Relaxed structures: Pm-3m HoRh(110) on F-43m ZnS(110)

4 cells of HoRh(110) on 3 of ZnS(110), with [001] along [1-1-2]; the film is strained by −2.5% and −2.5% in the plane and +2.9% along its normal. The learned potential PET-MAD placed the film on the substrate, for up to three pairs of terminations. DFT then relaxed up to 6 Å on each side of the interface, with the rest of the substrate held and the rest of the film rigid, and the same atoms of each slab alone.

The interface (20 Ho, 20 Rh, 30 S and 30 Zn atoms), relaxed in r2SCAN+rVV10:
100
Lattice="3.7975 5.3705 0 -7.595 5.3705 0 0 0 43.2" pbc="T T F"
S -3.799 4.121 6.86
S -0.002 4.121 6.86
S -3.799 9.491 6.86
Zn -1.902 3.067 7.426
Zn 1.896 3.067 7.426
Zn -1.902 8.438 7.426
Zn -3.796 5.366 8.8
Zn 0.002 5.366 8.8
Zn -3.796 10.737 8.8
S -1.898 1.343 8.902
S -5.695 6.714 8.902
S -1.898 6.714 8.902
Zn -1.898 2.696 10.808
Zn 1.9 2.696 10.808
S -3.796 4.047 10.759
S 0.001 4.047 10.759
Zn -1.898 8.066 10.808
S -3.796 9.418 10.759
Zn 0 0 12.679
S -1.899 1.343 12.679
Zn -3.798 5.37 12.679
Zn 0 5.37 12.679
S -5.696 6.713 12.679
S -1.899 6.713 12.679
Zn -1.899 2.685 14.578
Zn 1.899 2.685 14.578
S -3.797 4.028 14.578
S 0 4.028 14.578
Zn -1.899 8.056 14.578
S -3.798 9.398 14.578
Zn 0 0 16.476
S -1.899 1.343 16.476
Zn -3.798 5.37 16.476
Zn 0 5.37 16.476
S -5.696 6.713 16.476
S -1.899 6.713 16.476
Zn -1.899 2.685 18.375
Zn 1.899 2.685 18.375
S -3.797 4.028 18.375
S 0 4.028 18.375
Zn -1.899 8.056 18.375
S -3.798 9.398 18.375
Zn -0.007 5.459 20.231
S -5.669 6.652 20.163
S -1.853 1.34 20.29
Zn -3.805 5.287 20.326
S -1.958 6.702 20.335
Zn -3.765 10.699 20.314
Zn -5.618 8.126 21.895
Zn -1.873 2.781 22.116
S 0.073 4.046 22.075
S -3.888 3.872 22.164
S -3.768 9.445 22.313
Zn -1.951 7.822 22.423
S -5.579 6.687 23.656
Zn -0.075 0.444 23.948
S -1.939 1.804 24.264
Zn 0.717 4.372 24.258
Zn -4.136 4.886 24.272
S -1.995 6.269 24.267
Ho -1.818 3.97 26.123
Ho -0.054 6.748 26.139
Ho -5.724 6.684 26.265
Ho -3.713 9.231 26.265
Rh -0.857 1.101 26.408
Rh -2.927 6.704 26.507
Rh -4.691 4.003 26.559
Rh 1.03 3.973 26.598
Rh -2.823 2.599 28.699
Rh -6.655 5.264 28.75
Rh -0.94 5.28 28.719
Ho -0.016 2.599 28.766
Ho -3.771 5.262 28.773
Ho 1.898 5.309 28.77
Ho -1.868 7.941 28.802
Rh -4.725 7.959 28.768
Rh -0.94 1.248 31.194
Rh -4.737 3.934 31.194
Ho -1.889 3.934 31.194
Rh 0.959 3.934 31.194
Ho -5.687 6.619 31.194
Rh -2.839 6.619 31.194
Ho 0.009 6.619 31.194
Ho -3.788 9.304 31.194
Ho 0.011 2.592 33.666
Ho -3.787 5.277 33.666
Ho 1.91 5.277 33.666
Ho -1.888 7.962 33.666
Rh -2.837 2.59 33.756
Rh -6.635 5.275 33.756
Rh -0.939 5.275 33.756
Rh -4.736 7.96 33.756
Rh -0.937 1.247 35.941
Rh -4.734 3.932 35.941
Rh 0.962 3.932 35.941
Rh -2.836 6.618 35.941
Ho -1.888 3.937 36.245
Ho -5.686 6.622 36.245
Ho 0.01 6.622 36.245
Ho -3.787 9.307 36.245

The strained slab of Pm-3m HoRh(110) alone (20 Ho and 20 Rh atoms), relaxed in r2SCAN+rVV10:
40
Lattice="3.7975 5.3705 0 -7.595 5.3705 0 0 0 24" pbc="T T F"
Ho -1.89 3.882 7.032
Ho -5.688 6.568 7.032
Ho 0.009 6.568 7.032
Ho -3.789 9.253 7.032
Rh -0.94 1.196 7.335
Rh -4.738 3.882 7.335
Rh 0.959 3.882 7.335
Rh -2.839 6.567 7.335
Rh -2.84 2.539 9.516
Rh -6.637 5.224 9.516
Rh -0.941 5.224 9.516
Rh -4.739 7.91 9.516
Ho 0.008 2.539 9.561
Ho -3.789 5.225 9.561
Ho 1.907 5.225 9.561
Ho -1.89 7.91 9.561
Rh -0.941 1.197 11.998
Rh -4.739 3.882 11.998
Ho -1.89 3.882 11.998
Rh 0.958 3.882 11.998
Ho -5.688 6.567 11.998
Rh -2.84 6.567 11.998
Ho 0.008 6.567 11.998
Ho -3.789 9.252 11.998
Ho 0.01 2.54 14.47
Ho -3.788 5.225 14.47
Ho 1.908 5.225 14.47
Ho -1.889 7.91 14.47
Rh -2.838 2.538 14.56
Rh -6.636 5.223 14.56
Rh -0.94 5.223 14.56
Rh -4.737 7.909 14.56
Rh -0.938 1.196 16.745
Rh -4.735 3.881 16.745
Rh 0.961 3.881 16.745
Rh -2.837 6.566 16.745
Ho -1.889 3.885 17.048
Ho -5.687 6.57 17.048
Ho 0.009 6.57 17.048
Ho -3.788 9.255 17.048
